Relaxed structures from a DFT study of N at the Σ3 (111)[1-10] symmetric tilt grain boundary in bcc W

They can include metastable forms and reference structures, such as a clean host or a free molecule. Learned potentials proposed many of the starting structures, and made any amorphous part.

A periodic cell (1 N and 120 W atoms), relaxed in r2SCAN with the first 20 atoms held:
121
Lattice="8.9633 0 0 4.4816 7.7624 0 0 0 28.1601" pbc="T T T"
W 0 0 0
W 4.482 0 0
W 2.241 3.881 0
W 6.722 3.881 0
W 4.482 2.587 1.243
W 8.963 2.587 1.243
W 6.722 6.469 1.243
W 11.204 6.469 1.243
W 2.241 1.294 1.998
W 6.722 1.294 1.998
W 4.482 5.175 1.998
W 8.963 5.175 1.998
W 2.241 1.294 26.162
W 6.722 1.294 26.162
W 4.482 5.175 26.162
W 8.963 5.175 26.162
W 4.482 2.587 26.917
W 8.963 2.587 26.917
W 6.722 6.469 26.917
W 11.204 6.469 26.917
W 2.241 3.88 2.901
W 6.723 3.88 2.899
W 4.481 7.761 2.9
W 8.964 7.761 2.9
W 4.482 2.585 3.86
W 8.963 2.585 3.86
W 6.723 6.467 3.858
W 11.204 6.466 3.859
W 2.241 1.289 4.747
W 6.723 1.29 4.748
W 4.483 5.171 4.746
W 8.962 5.171 4.746
W 2.241 3.877 5.656
W 6.723 3.877 5.656
W 4.481 7.756 5.657
W 8.965 7.756 5.657
W 4.481 2.583 6.586
W 8.966 2.583 6.586
W 6.723 6.464 6.59
W 11.205 6.463 6.585
W 2.241 1.29 7.486
W 6.723 1.288 7.492
W 4.482 5.168 7.494
W 8.964 5.168 7.494
W 2.241 3.88 8.422
W 6.723 3.874 8.42
W 4.481 7.756 8.42
W 8.965 7.756 8.419
W 4.482 2.578 9.329
W 8.964 2.577 9.329
W 6.723 6.462 9.329
W 11.205 6.463 9.33
W 2.242 1.276 10.209
W 6.723 1.284 10.219
W 4.501 5.17 10.221
W 8.946 5.17 10.221
W 2.242 3.882 11.159
W 6.723 3.865 11.176
W 4.484 7.752 11.178
W 8.963 7.752 11.179
W 4.488 2.571 12.084
W 8.96 2.571 12.084
W 11.205 6.449 12.076
W 6.723 6.468 12.168
W 6.725 1.255 12.84
W 2.242 1.39 12.802
W 4.467 5.123 12.835
W 8.98 5.124 12.836
W 6.722 3.85 14.08
W 11.204 3.884 14.08
N 6.723 7.437 14.08
W 4.53 7.679 14.08
W 8.915 7.679 14.08
W 6.72 1.255 15.32
W 4.465 5.124 15.324
W 8.978 5.123 15.325
W 2.24 1.39 15.358
W 6.722 6.469 15.991
W 4.485 2.571 16.076
W 8.957 2.571 16.076
W 11.203 6.449 16.084
W 6.721 3.865 16.984
W 11.203 3.882 17.001
W 4.482 7.752 16.981
W 8.961 7.752 16.982
W 6.722 1.285 17.941
W 4.499 5.17 17.939
W 8.944 5.17 17.939
W 2.24 1.276 17.951
W 4.481 2.577 18.831
W 8.963 2.578 18.831
W 6.722 6.462 18.831
W 11.204 6.463 18.83
W 2.24 3.88 19.738
W 6.722 3.874 19.74
W 4.48 7.756 19.74
W 8.964 7.756 19.74
W 2.24 1.29 20.673
W 6.722 1.288 20.668
W 4.481 5.168 20.666
W 8.963 5.168 20.666
W 4.479 2.583 21.574
W 8.964 2.583 21.574
W 6.722 6.464 21.57
W 11.204 6.463 21.575
W 2.24 3.877 22.504
W 6.722 3.877 22.504
W 4.48 7.756 22.503
W 8.964 7.756 22.503
W 2.241 1.289 23.413
W 6.722 1.29 23.412
W 4.483 5.171 23.413
W 8.962 5.171 23.414
W 4.481 2.585 24.3
W 8.963 2.585 24.3
W 6.722 6.467 24.302
W 11.204 6.466 24.301
W 2.241 3.88 25.259
W 6.722 3.88 25.261
W 4.481 7.762 25.26
W 8.964 7.761 25.26

A periodic cell (1 N and 120 W atoms), relaxed in r2SCAN with the first 20 atoms held:
121
Lattice="8.9633 0 0 4.4816 7.7624 0 0 0 28.1601" pbc="T T T"
W 0 0 0
W 4.482 0 0
W 2.241 3.881 0
W 6.722 3.881 0
W 4.482 2.587 1.243
W 8.963 2.587 1.243
W 6.722 6.469 1.243
W 11.204 6.469 1.243
W 2.241 1.294 1.998
W 6.722 1.294 1.998
W 4.482 5.175 1.998
W 8.963 5.175 1.998
W 2.241 1.294 26.162
W 6.722 1.294 26.162
W 4.482 5.175 26.162
W 8.963 5.175 26.162
W 4.482 2.587 26.917
W 8.963 2.587 26.917
W 6.722 6.469 26.917
W 11.204 6.469 26.917
W 0 0 2.9
W 4.482 0 2.9
W 2.241 3.881 2.899
W 6.723 3.881 2.899
W 4.482 2.586 3.86
W 8.964 2.586 3.86
W 6.723 6.468 3.858
W 11.204 6.468 3.86
W 2.241 1.293 4.746
W 6.723 1.293 4.747
W 4.482 5.174 4.745
W 8.964 5.173 4.745
W 2.242 3.879 5.658
W 6.724 3.88 5.656
W 4.483 7.76 5.656
W 8.964 7.76 5.656
W 4.482 2.587 6.586
W 8.965 2.588 6.587
W 6.724 6.467 6.587
W 11.206 6.467 6.586
W 2.242 1.296 7.494
W 6.723 1.292 7.49
W 4.481 5.173 7.493
W 8.967 5.173 7.493
W 0.002 0.001 8.417
W 4.483 0.001 8.417
W 2.243 3.88 8.424
W 6.724 3.881 8.418
W 4.482 2.588 9.332
W 8.967 2.587 9.332
W 6.724 6.469 9.318
W 11.206 6.464 9.332
W 2.243 1.284 10.23
W 6.724 1.291 10.212
W 4.49 5.176 10.225
W 8.959 5.176 10.225
W 0.003 0 11.165
W 4.483 0 11.165
W 2.243 3.875 11.182
W 6.725 3.872 11.171
W 4.476 2.59 12.081
W 8.973 2.589 12.08
W 6.725 6.455 12.076
W 11.206 6.454 12.068
W 6.725 1.29 12.828
W 2.244 1.29 12.892
W 4.486 5.174 12.867
W 8.964 5.174 12.869
W 9.001 7.75 14.024
W 13.41 7.75 14.023
W 6.724 3.844 14.069
W 2.242 3.874 14.078
W 6.724 6.461 14.875
W 6.723 1.251 15.332
W 2.241 1.365 15.398
W 4.431 5.106 15.371
W 9.016 5.107 15.373
W 4.499 2.564 16.089
W 8.947 2.564 16.089
W 11.206 6.46 16.091
N 6.723 7.431 16.788
W 4.563 7.695 16.928
W 8.883 7.695 16.928
W 2.242 3.879 17.006
W 6.723 3.878 16.959
W 6.723 1.282 17.938
W 2.241 1.389 18.03
W 4.472 5.132 17.958
W 8.974 5.132 17.959
W 6.723 6.465 18.748
W 4.496 2.569 18.838
W 8.95 2.569 18.838
W 11.205 6.479 18.824
W 6.723 3.884 19.735
W 4.483 7.754 19.727
W 8.963 7.754 19.727
W 11.205 3.894 19.761
W 2.241 1.293 20.684
W 6.723 1.287 20.666
W 4.488 5.175 20.664
W 8.958 5.175 20.664
W 4.486 2.584 21.579
W 8.959 2.584 21.58
W 6.723 6.467 21.558
W 11.204 6.472 21.576
W 6.723 3.881 22.499
W 11.204 3.883 22.504
W 4.482 7.758 22.5
W 8.963 7.758 22.5
W 2.241 1.29 23.42
W 6.722 1.292 23.41
W 4.484 5.174 23.413
W 8.961 5.174 23.414
W 4.483 2.587 24.301
W 8.963 2.587 24.301
W 6.723 6.47 24.3
W 11.204 6.468 24.3
W 2.241 3.88 25.262
W 6.722 3.881 25.26
W 4.48 7.761 25.258
W 8.964 7.761 25.258

A periodic cell (1 N and 120 W atoms), relaxed in r2SCAN with the first 20 atoms held:
121
Lattice="8.9633 0 0 4.4816 7.7624 0 0 0 28.1601" pbc="T T T"
W 0 0 0
W 4.482 0 0
W 2.241 3.881 0
W 6.722 3.881 0
W 4.482 2.587 1.243
W 8.963 2.587 1.243
W 6.722 6.469 1.243
W 11.204 6.469 1.243
W 2.241 1.294 1.998
W 6.722 1.294 1.998
W 4.482 5.175 1.998
W 8.963 5.175 1.998
W 2.241 1.294 26.162
W 6.722 1.294 26.162
W 4.482 5.175 26.162
W 8.963 5.175 26.162
W 4.482 2.587 26.917
W 8.963 2.587 26.917
W 6.722 6.469 26.917
W 11.204 6.469 26.917
W 4.482 0.01 2.893
W 8.963 0.009 2.891
W 6.724 3.891 2.894
W 11.204 3.891 2.893
W 4.482 2.607 3.853
W 8.963 2.604 3.854
W 6.723 6.486 3.854
W 11.204 6.486 3.854
W 2.239 1.316 4.735
W 6.725 1.316 4.735
W 4.482 5.201 4.733
W 8.963 5.199 4.738
W 4.482 0.03 5.642
W 8.964 0.03 5.647
W 6.723 3.912 5.645
W 11.204 3.912 5.645
W 4.482 2.628 6.559
W 8.964 2.627 6.574
W 6.723 6.507 6.574
W 11.205 6.507 6.574
W 2.241 1.337 7.476
W 6.722 1.337 7.476
W 4.482 5.225 7.478
W 8.963 5.221 7.48
W 4.482 0.051 8.39
W 8.964 0.062 8.402
W 6.727 3.935 8.399
W 11.2 3.935 8.399
W 4.482 2.645 9.28
W 8.964 2.636 9.317
W 6.725 6.53 9.323
W 11.202 6.53 9.323
W 2.23 1.357 10.195
W 6.735 1.357 10.194
W 8.964 5.208 10.208
W 4.482 5.283 10.179
W 4.482 0.015 11.149
W 6.754 3.954 11.149
W 11.175 3.954 11.149
W 8.964 0.087 11.197
W 4.482 2.853 11.893
W 8.964 2.61 12.135
W 6.715 6.498 12.083
W 11.214 6.498 12.083
W 2.335 1.338 12.819
W 6.63 1.338 12.819
W 8.965 5.204 12.839
W 4.483 5.266 12.845
N 4.482 1.178 12.884
W 2.268 3.864 14.104
W 6.694 3.864 14.104
W 4.481 7.745 14.114
W 8.963 7.564 14.253
W 2.204 1.216 15.327
W 6.756 1.217 15.327
W 8.962 5.034 15.342
W 4.48 5.099 15.34
W 4.48 2.504 16.112
W 8.962 2.509 16.114
W 6.722 6.385 16.118
W 11.202 6.385 16.118
W 2.246 3.801 17.01
W 6.715 3.801 17.01
W 4.48 7.68 17.01
W 8.962 7.684 17.03
W 2.237 1.226 17.963
W 6.724 1.226 17.963
W 4.48 5.105 17.963
W 8.962 5.101 17.972
W 4.481 2.523 18.85
W 8.962 2.523 18.853
W 6.721 6.405 18.853
W 11.204 6.405 18.853
W 2.241 3.825 19.759
W 6.721 3.825 19.759
W 4.481 7.707 19.758
W 8.963 7.708 19.759
W 2.239 1.245 20.685
W 6.723 1.245 20.685
W 4.481 5.127 20.684
W 8.963 5.126 20.686
W 4.481 2.545 21.586
W 8.962 2.546 21.588
W 6.722 6.428 21.587
W 11.203 6.428 21.587
W 2.241 3.847 22.516
W 6.721 3.847 22.516
W 4.481 7.728 22.517
W 8.963 7.727 22.517
W 2.24 1.268 23.423
W 6.722 1.267 23.423
W 4.481 5.149 23.421
W 8.963 5.148 23.423
W 4.481 2.568 24.307
W 8.963 2.569 24.306
W 6.722 6.449 24.306
W 11.204 6.449 24.307
W 2.241 3.872 25.267
W 6.722 3.872 25.267
W 4.481 7.752 25.267
W 8.963 7.752 25.266

A periodic cell (1 N and 119 W atoms), relaxed in r2SCAN with the first 20 atoms held:
120
Lattice="8.9633 0 0 4.4816 7.7624 0 0 0 28.1601" pbc="T T T"
W 0 0 0
W 4.482 0 0
W 2.241 3.881 0
W 6.722 3.881 0
W 4.482 2.587 1.243
W 8.963 2.587 1.243
W 6.722 6.469 1.243
W 11.204 6.469 1.243
W 2.241 1.294 1.998
W 6.722 1.294 1.998
W 4.482 5.175 1.998
W 8.963 5.175 1.998
W 2.241 1.294 26.162
W 6.722 1.294 26.162
W 4.482 5.175 26.162
W 8.963 5.175 26.162
W 4.482 2.587 26.917
W 8.963 2.587 26.917
W 6.722 6.469 26.917
W 11.204 6.469 26.917
W 2.241 3.879 2.921
W 6.723 3.879 2.918
W 4.482 7.76 2.921
W 8.964 7.76 2.921
W 4.481 2.582 3.878
W 8.964 2.583 3.878
W 6.722 6.464 3.876
W 11.204 6.464 3.878
W 2.241 1.287 4.779
W 6.722 1.289 4.781
W 4.484 5.167 4.78
W 8.961 5.168 4.78
W 2.241 3.868 5.693
W 6.723 3.872 5.694
W 4.484 7.756 5.695
W 8.961 7.756 5.695
W 4.48 2.577 6.636
W 8.966 2.577 6.636
W 6.723 6.463 6.636
W 11.204 6.46 6.623
W 6.722 1.287 7.541
W 4.483 5.163 7.534
W 8.962 5.163 7.534
W 2.241 1.283 7.558
W 2.241 3.873 8.473
W 6.722 3.867 8.48
W 8.97 7.754 8.477
W 13.438 7.754 8.477
W 4.469 2.568 9.408
W 8.976 2.568 9.408
W 6.722 6.467 9.386
W 11.204 6.458 9.375
W 2.241 1.252 10.313
W 6.722 1.307 10.289
W 4.501 5.154 10.268
W 8.944 5.154 10.268
W 6.722 3.863 11.228
W 11.204 3.897 11.221
W 4.501 7.742 11.242
W 8.944 7.743 11.242
W 11.203 6.451 12.11
W 4.289 2.449 12.349
W 9.156 2.449 12.347
W 6.722 6.596 12.306
W 4.507 5.148 12.825
W 8.938 5.147 12.825
W 6.724 1.276 12.853
N 2.241 2.402 12.863
W 6.722 3.835 14.02
W 11.203 4.067 14.095
W 9.02 7.708 14.081
W 13.386 7.707 14.081
W 2.239 1.321 14.73
W 6.719 1.275 15.305
W 4.485 5.191 15.287
W 8.955 5.191 15.287
W 4.448 2.579 15.945
W 8.992 2.579 15.944
W 6.721 6.509 15.937
W 11.202 6.471 16.08
W 0.039 0.027 16.897
W 4.439 0.027 16.897
W 2.239 3.854 16.902
W 6.721 3.885 16.919
W 2.239 1.293 17.788
W 6.721 1.306 17.89
W 4.488 5.178 17.887
W 8.953 5.178 17.887
W 4.472 2.59 18.765
W 8.97 2.59 18.765
W 6.721 6.482 18.769
W 11.203 6.474 18.775
W 0.006 0.011 19.676
W 4.473 0.01 19.676
W 2.239 3.879 19.677
W 6.721 3.886 19.683
W 2.24 1.299 20.605
W 6.721 1.297 20.623
W 4.478 5.18 20.623
W 8.965 5.18 20.623
W 4.478 2.59 21.525
W 8.963 2.591 21.526
W 6.721 6.473 21.524
W 11.203 6.472 21.531
W 0.002 0.003 22.467
W 4.478 0.003 22.467
W 2.24 3.88 22.467
W 6.721 3.882 22.465
W 2.24 1.295 23.378
W 6.721 1.296 23.38
W 4.482 5.176 23.38
W 8.961 5.177 23.38
W 4.481 2.589 24.283
W 8.962 2.589 24.283
W 6.722 6.47 24.284
W 11.204 6.471 24.282
W 4.481 0.001 25.24
W 8.963 0.001 25.239
W 6.722 3.882 25.241
W 11.204 3.882 25.238

A slab (1 N and 120 W atoms), relaxed in r2SCAN with the first 20 atoms held:
121
Lattice="8.9633 0 0 4.4816 7.7624 0 0 0 39.32" pbc="T T F"
W 2.237 1.299 18.134
W 6.719 1.299 18.134
W 4.478 5.181 18.134
W 8.96 5.181 18.134
W 4.478 2.593 18.867
W 8.96 2.593 18.867
W 6.719 6.474 18.867
W 11.2 6.474 18.867
W 4.478 0.006 20.116
W 8.959 0.006 20.116
W 6.719 3.887 20.116
W 11.2 3.887 20.116
W 4.478 2.593 21.348
W 8.96 2.593 21.348
W 6.719 6.474 21.348
W 11.2 6.474 21.348
W 2.237 1.299 22.105
W 6.719 1.299 22.105
W 4.478 5.181 22.105
W 8.96 5.181 22.105
N 6.719 7.604 6.112
W 4.66 7.688 6.423
W 8.777 7.688 6.422
W 6.718 3.865 6.478
W 11.2 3.98 6.457
W 6.718 1.244 7.148
W 4.466 5.139 7.227
W 8.97 5.139 7.227
W 2.237 1.51 7.274
W 6.718 6.413 7.9
W 11.2 6.499 7.914
W 4.524 2.572 7.962
W 8.913 2.572 7.962
W 4.495 7.759 8.944
W 8.942 7.759 8.944
W 6.718 3.854 8.976
W 11.2 3.928 8.989
W 6.718 1.281 9.837
W 2.237 1.31 9.88
W 4.484 5.18 9.864
W 8.952 5.18 9.864
W 4.479 2.585 10.797
W 8.958 2.585 10.797
W 6.718 6.476 10.79
W 11.2 6.484 10.793
W 4.476 0.006 11.703
W 8.961 0.006 11.703
W 6.718 3.885 11.711
W 11.2 3.891 11.714
W 2.237 1.301 12.641
W 6.718 1.298 12.629
W 4.479 5.18 12.633
W 8.959 5.18 12.633
W 4.478 2.593 13.531
W 8.96 2.593 13.531
W 6.719 6.476 13.529
W 11.2 6.477 13.53
W 4.478 0.004 14.457
W 8.959 0.004 14.458
W 6.719 3.887 14.459
W 11.2 3.889 14.461
W 2.237 1.3 15.367
W 6.719 1.3 15.365
W 4.478 5.181 15.365
W 8.959 5.181 15.365
W 4.479 2.593 16.258
W 8.959 2.593 16.258
W 6.719 6.475 16.258
W 11.2 6.475 16.26
W 4.479 0.007 17.217
W 8.959 0.006 17.217
W 6.719 3.887 17.218
W 11.2 3.888 17.219
W 4.478 0.006 23.009
W 8.96 0.006 23.009
W 6.719 3.887 23.009
W 11.201 3.887 23.009
W 4.478 2.593 23.971
W 8.96 2.593 23.971
W 6.719 6.474 23.971
W 11.2 6.474 23.971
W 2.237 1.299 24.852
W 6.719 1.299 24.851
W 4.478 5.18 24.851
W 8.96 5.18 24.851
W 4.478 0.004 25.767
W 8.96 0.004 25.767
W 6.719 3.886 25.767
W 11.2 3.886 25.767
W 4.478 2.592 26.68
W 8.96 2.592 26.68
W 6.719 6.473 26.68
W 11.2 6.473 26.68
W 2.237 1.299 27.597
W 6.719 1.3 27.597
W 4.478 5.181 27.597
W 8.96 5.181 27.597
W 4.478 0.006 28.522
W 8.96 0.006 28.522
W 6.719 3.887 28.522
W 11.2 3.887 28.522
W 4.478 2.592 29.453
W 8.96 2.592 29.453
W 6.719 6.474 29.453
W 11.2 6.474 29.453
W 2.237 1.298 30.334
W 6.719 1.298 30.334
W 4.478 5.179 30.334
W 8.96 5.179 30.334
W 4.478 0.004 31.383
W 8.96 0.004 31.383
W 6.719 3.885 31.383
W 11.2 3.885 31.383
W 4.478 2.591 32.097
W 8.96 2.591 32.097
W 6.719 6.472 32.097
W 11.2 6.472 32.097
W 2.237 1.297 32.825
W 6.719 1.297 32.825
W 4.478 5.178 32.825
W 8.96 5.178 32.825

A slab (1 N and 120 W atoms), relaxed in r2SCAN with the first 20 atoms held:
121
Lattice="8.9633 0 0 4.4816 7.7624 0 0 0 39.32" pbc="T T F"
W 2.237 1.299 18.134
W 6.719 1.299 18.134
W 4.478 5.181 18.134
W 8.96 5.181 18.134
W 4.478 2.593 18.867
W 8.96 2.593 18.867
W 6.719 6.474 18.867
W 11.2 6.474 18.867
W 4.478 0.006 20.116
W 8.959 0.006 20.116
W 6.719 3.887 20.116
W 11.2 3.887 20.116
W 4.478 2.593 21.348
W 8.96 2.593 21.348
W 6.719 6.474 21.348
W 11.2 6.474 21.348
W 2.237 1.299 22.105
W 6.719 1.299 22.105
W 4.478 5.181 22.105
W 8.96 5.181 22.105
W 6.719 3.88 6.488
W 11.201 3.88 6.488
W 8.96 7.761 6.488
W 13.441 7.761 6.488
W 2.237 1.294 7.21
W 6.719 1.294 7.21
W 4.478 5.175 7.21
W 8.96 5.175 7.21
W 4.478 2.587 7.91
W 8.96 2.587 7.91
W 6.719 6.468 7.91
W 11.2 6.468 7.91
W 4.478 0.001 8.975
W 8.96 0.001 8.975
W 6.719 3.882 8.975
W 11.201 3.882 8.975
W 2.237 1.296 9.851
W 6.719 1.296 9.851
W 4.478 5.177 9.851
W 8.96 5.177 9.851
W 4.478 2.591 10.794
W 8.96 2.591 10.794
W 6.719 6.473 10.794
W 11.2 6.473 10.794
W 4.478 0.005 11.71
W 8.96 0.005 11.71
W 6.719 3.886 11.71
W 11.201 3.886 11.71
W 2.237 1.297 12.636
W 6.719 1.297 12.636
W 4.478 5.178 12.636
W 8.96 5.178 12.636
W 4.478 2.592 13.528
W 8.96 2.592 13.528
W 6.719 6.473 13.528
W 11.2 6.473 13.528
W 4.478 0.004 14.459
W 8.96 0.004 14.459
W 6.719 3.885 14.459
W 11.201 3.885 14.459
W 2.237 1.298 15.363
W 6.719 1.298 15.363
W 4.478 5.18 15.364
W 8.96 5.18 15.364
W 4.478 2.592 16.259
W 8.96 2.592 16.259
W 6.719 6.474 16.259
W 11.2 6.474 16.259
W 4.478 0.006 17.217
W 8.96 0.005 17.217
W 6.719 3.886 17.217
W 11.201 3.887 17.216
W 4.478 0.005 23.01
W 8.96 0.005 23.01
W 6.719 3.886 23.009
W 11.201 3.886 23.011
W 4.477 2.593 23.968
W 8.96 2.593 23.968
W 6.719 6.473 23.968
W 11.2 6.472 23.97
W 2.237 1.295 24.854
W 6.719 1.298 24.852
W 4.481 5.18 24.857
W 8.957 5.18 24.857
W 4.476 0.005 25.764
W 8.962 0.005 25.764
W 6.719 3.885 25.763
W 11.201 3.882 25.766
W 4.475 2.59 26.685
W 8.963 2.59 26.685
W 6.719 6.475 26.695
W 11.2 6.473 26.684
W 2.237 1.302 27.609
W 6.719 1.298 27.599
W 4.476 5.18 27.594
W 8.961 5.18 27.594
W 4.477 0.004 28.531
W 8.961 0.004 28.531
W 6.719 3.886 28.519
W 11.201 3.886 28.528
W 4.473 2.59 29.44
W 8.965 2.59 29.44
W 6.719 6.474 29.429
W 11.2 6.469 29.439
W 6.719 1.298 30.348
W 2.237 1.284 30.384
W 4.5 5.181 30.351
W 8.937 5.181 30.351
W 6.719 3.869 31.333
W 11.201 3.882 31.34
W 8.967 7.761 31.308
W 13.434 7.761 31.308
W 4.498 2.588 32.1
W 8.94 2.588 32.1
W 11.2 6.494 32.078
W 6.719 6.487 32.229
W 4.405 5.125 32.843
W 9.033 5.124 32.843
W 6.719 1.275 32.855
W 2.237 1.507 33.05
N 6.718 7.57 33.796

A slab (1 N and 120 W atoms), relaxed in r2SCAN with the first 20 atoms held:
121
Lattice="8.9633 0 0 4.4816 7.7624 0 0 0 39.32" pbc="T T F"
W 2.237 1.299 18.134
W 6.719 1.299 18.134
W 4.478 5.181 18.134
W 8.96 5.181 18.134
W 4.478 2.593 18.867
W 8.96 2.593 18.867
W 6.719 6.474 18.867
W 11.2 6.474 18.867
W 4.478 0.006 20.116
W 8.959 0.006 20.116
W 6.719 3.887 20.116
W 11.2 3.887 20.116
W 4.478 2.593 21.348
W 8.96 2.593 21.348
W 6.719 6.474 21.348
W 11.2 6.474 21.348
W 2.237 1.299 22.105
W 6.719 1.299 22.105
W 4.478 5.181 22.105
W 8.96 5.181 22.105
W 6.719 3.88 6.489
W 11.201 3.88 6.489
W 8.96 7.761 6.489
W 13.442 7.761 6.489
W 2.238 1.294 7.211
W 6.719 1.294 7.211
W 4.479 5.175 7.211
W 8.96 5.175 7.211
W 4.479 2.587 7.911
W 8.96 2.587 7.911
W 6.719 6.469 7.911
W 11.201 6.469 7.911
W 4.479 0.001 8.976
W 8.96 0.001 8.976
W 6.719 3.882 8.976
W 11.201 3.883 8.976
W 2.238 1.296 9.852
W 6.719 1.296 9.852
W 4.478 5.177 9.852
W 8.96 5.177 9.852
W 4.478 2.591 10.795
W 8.96 2.591 10.795
W 6.719 6.473 10.795
W 11.201 6.473 10.795
W 4.478 0.005 11.71
W 8.96 0.005 11.71
W 6.719 3.886 11.71
W 11.201 3.886 11.71
W 2.237 1.297 12.637
W 6.719 1.297 12.637
W 4.478 5.178 12.637
W 8.96 5.178 12.637
W 4.478 2.592 13.528
W 8.96 2.592 13.528
W 6.719 6.473 13.528
W 11.201 6.473 13.528
W 4.478 0.004 14.46
W 8.96 0.004 14.46
W 6.719 3.885 14.46
W 11.201 3.885 14.46
W 2.237 1.298 15.364
W 6.719 1.298 15.364
W 4.478 5.18 15.364
W 8.96 5.18 15.364
W 4.478 2.592 16.259
W 8.96 2.592 16.259
W 6.719 6.474 16.259
W 11.201 6.474 16.259
W 4.478 0.006 17.217
W 8.96 0.005 17.218
W 6.719 3.887 17.217
W 11.201 3.887 17.217
W 4.476 0.006 23.011
W 8.96 0.006 23.007
W 6.718 3.888 23.01
W 11.2 3.887 23.008
W 4.477 2.593 23.969
W 8.959 2.594 23.97
W 6.717 6.475 23.97
W 11.199 6.474 23.97
W 2.233 1.3 24.854
W 6.719 1.299 24.851
W 4.475 5.182 24.854
W 8.959 5.181 24.854
W 4.475 0.007 25.765
W 8.959 0.005 25.766
W 6.716 3.888 25.765
W 11.199 3.887 25.765
W 4.476 2.594 26.677
W 8.956 2.595 26.685
W 6.716 6.476 26.687
W 11.197 6.477 26.684
W 2.234 1.305 27.605
W 6.718 1.3 27.594
W 4.473 5.182 27.604
W 8.955 5.185 27.597
W 4.466 0.013 28.52
W 8.964 0.004 28.523
W 6.708 3.896 28.52
W 11.198 3.889 28.527
W 4.483 2.592 29.429
W 8.959 2.603 29.442
W 11.193 6.471 29.442
W 6.699 6.486 29.467
W 6.752 1.28 30.319
W 8.93 5.198 30.334
W 2.234 1.321 30.366
W 4.458 5.172 30.366
W 6.72 3.937 31.337
W 8.916 7.74 31.335
W 11.145 3.918 31.398
W 4.498 7.756 31.386
W 4.663 2.485 32.039
W 8.914 2.606 32.081
W 11.167 6.507 32.081
W 6.671 6.503 32.159
W 8.941 5.191 32.835
W 6.799 1.251 32.857
W 2.255 1.499 32.892
W 4.313 5.066 32.889
N 3.212 3.322 33.189
